Relaxed structures: Mg2Cd3S4Te

The amount of Cu in Mg2Cd3S4Te was varied, by putting it in place of one Mg atom in cells of 50 and 20 atoms. In each cell the atoms and the lattice relaxed.

Mg2Cd3S4Te (I-4m2), relaxed in r2SCAN:
{"group": "I-4m2", "cell": {"a": 4.224, "c": 29.1}, "sites": [["Cd", "2a", 0, 0, 0], ["Cd", "4e", 0, 0, 0.1876], ["Mg", "4e", 0, 0, 0.4065], ["S", "4f", 0, 0.5, 0.0495], ["S", "4f", 0, 0.5, 0.6376], ["Te", "2c", 0, 0.5, 0.25]]}

Cu substituting for Mg in Mg2Cd3S4Te (I-4m2), 10% Cu, spin-polarized, relaxed in r2SCAN:
50
Lattice="-4.2062 -8.3908 0 8.4132 -4.1957 0 6.3097 2.0975 14.5741" pbc="T T T"
Cd 0 -8.391 0.003
S -2.124 -8.398 1.419
S 2.125 -8.384 1.419
S 6.315 -8.383 1.425
S 2.103 -4.196 1.394
S 6.305 -4.204 1.425
Mg 2.108 -10.489 2.697
Mg -2.108 -6.292 2.697
Mg 2.101 -6.284 2.698
Mg 6.31 -6.293 2.717
Mg 2.106 -2.107 2.698
S 4.207 -10.489 4.009
S -0.001 -6.289 4.003
S 4.201 -6.292 4.015
S 8.419 -6.295 4.015
S 4.208 -2.102 4.003
Cd 0 -8.391 5.455
Cd 4.207 -8.393 5.469
Cd 0.012 -4.194 5.474
Cd 4.195 -4.197 5.474
Cd 8.413 -4.193 5.469
Te 2.097 -8.377 7.302
Te 6.316 -8.425 7.304
Te 2.103 -4.196 7.334
Te 6.304 -4.162 7.304
Te 10.523 -4.21 7.302
Cd 6.31 -6.293 9.11
Cd 2.054 -6.307 9.196
Cd 10.566 -6.28 9.196
Cd 6.265 -2.065 9.185
Cd 10.562 -2.131 9.185
S 4.212 -6.277 10.561
S 8.408 -6.31 10.561
S 8.413 -2.098 10.559
S 8.409 -10.563 10.671
S 4.211 -2.023 10.671
Mg 8.406 -8.409 11.868
Mg 4.214 -4.178 11.868
Mg 8.431 -4.202 11.85
Cu 12.62 -4.196 11.866
Mg 8.395 0.006 11.85
S 10.587 -4.198 13.024
S 6.239 0.002 13.024
S 6.294 -8.389 13.128
S 10.517 -8.391 13.13
S 6.326 -4.198 13.128
Cd 10.54 -6.251 14.517
Cd 6.295 -2.053 14.514
Cd 10.531 -2.143 14.514
Cd 6.286 2.055 14.517

Cu substituting for Mg in Mg2Cd3S4Te (I-4m2), 10% Cu, spin-polarized, relaxed in PBEsol:
50
Lattice="-4.168 -8.3005 0 8.335 -4.1498 0 6.2515 2.0754 14.5507" pbc="T T T"
S -2.101 -8.308 1.404
S 2.101 -8.293 1.404
S 6.255 -8.296 1.411
S 2.084 -4.15 1.385
S 6.248 -4.154 1.411
Mg 2.087 -10.374 2.695
Mg -2.088 -6.227 2.695
Mg 2.079 -6.217 2.697
Mg 6.251 -6.225 2.709
Mg 2.088 -2.084 2.697
S 4.167 -10.375 4.025
S -0.002 -6.223 4.023
S 4.163 -6.224 4.029
S 8.339 -6.225 4.029
S 4.17 -2.077 4.023
Cd 0 -8.3 5.46
Cd 4.169 -8.302 5.465
Cd 4.158 -4.152 5.468
Cd 0.009 -4.148 5.468
Cd 8.334 -4.148 5.465
Te 2.082 -8.288 7.291
Te 6.257 -8.333 7.293
Te 2.084 -4.15 7.315
Te 10.421 -4.162 7.291
Te 6.245 -4.117 7.293
Cd 6.251 -6.225 9.102
Cd 2.028 -6.234 9.178
Cd 10.474 -6.216 9.178
Cd 10.469 -2.102 9.173
Cd 6.201 -2.047 9.173
S 4.169 -6.204 10.522
S 8.334 -6.246 10.522
S 8.335 -2.075 10.52
S 8.331 -10.482 10.628
S 4.171 -1.968 10.628
Mg 8.328 -8.34 11.835
Mg 8.373 -4.157 11.841
Mg 4.174 -4.11 11.835
Cu 12.503 -4.15 11.847
Mg 8.297 0.008 11.841
S 10.515 -4.152 13.016
S 6.155 0.002 13.016
S 6.233 -8.302 13.111
S 10.419 -8.3 13.115
S 6.27 -4.148 13.111
Cd 6.251 -6.225 14.543
Cd 10.439 -6.178 14.491
Cd 10.431 -2.124 14.491
Cd 6.239 -2.025 14.491
Cd 6.232 2.029 14.491

Cu substituting for Mg in Mg2Cd3S4Te (I-4m2), 25% Cu, spin-polarized, relaxed in r2SCAN:
20
Lattice="-4.2228 4.1753 0 -4.223 -4.1754 0 2.1115 2.0877 14.3789" pbc="T T T"
S -6.334 -0.011 1.352
S -2.112 0.011 1.352
Mg -2.111 -2.088 2.63
Mg -2.111 2.088 2.652
S -4.218 -2.092 3.946
S -4.228 2.092 3.946
Cd -4.223 0 5.401
Cd 0 0 5.419
Te -2.12 0.001 7.244
Te -2.102 4.174 7.244
Cd -2.111 -2.088 9.142
Cd -2.111 2.088 9.144
S 0 2.014 10.532
S -4.223 2.161 10.532
Mg -4.223 0 11.713
Cu 0 0 11.721
S -2.04 0 12.83
S -2.183 4.176 12.83
Cd -2.111 -2.088 14.271
Cd -2.111 2.088 14.269

Cu substituting for Mg in Mg2Cd3S4Te (I-4m2), 25% Cu, spin-polarized, relaxed in PBEsol:
20
Lattice="-4.1312 4.1199 0 -4.1314 -4.12 0 2.0657 2.06 14.5528" pbc="T T T"
S -6.196 -0.01 1.368
S -2.066 0.009 1.368
Mg -2.066 -2.06 2.658
Mg -2.066 2.06 2.678
S -4.126 -2.064 4.031
S -4.136 2.064 4.031
Cd -4.131 0 5.464
Cd 0 0 5.483
Te -2.075 0.001 7.34
Te -2.056 4.119 7.34
Cd -2.066 -2.06 9.243
Cd -2.066 2.06 9.244
S 0 1.962 10.63
S -4.132 2.158 10.63
Mg -4.131 0 11.845
Cu 0 0 11.849
S -1.977 0 13.005
S -2.154 4.12 13.005
Cd -2.066 -2.06 14.435
Cd -2.066 2.06 14.434
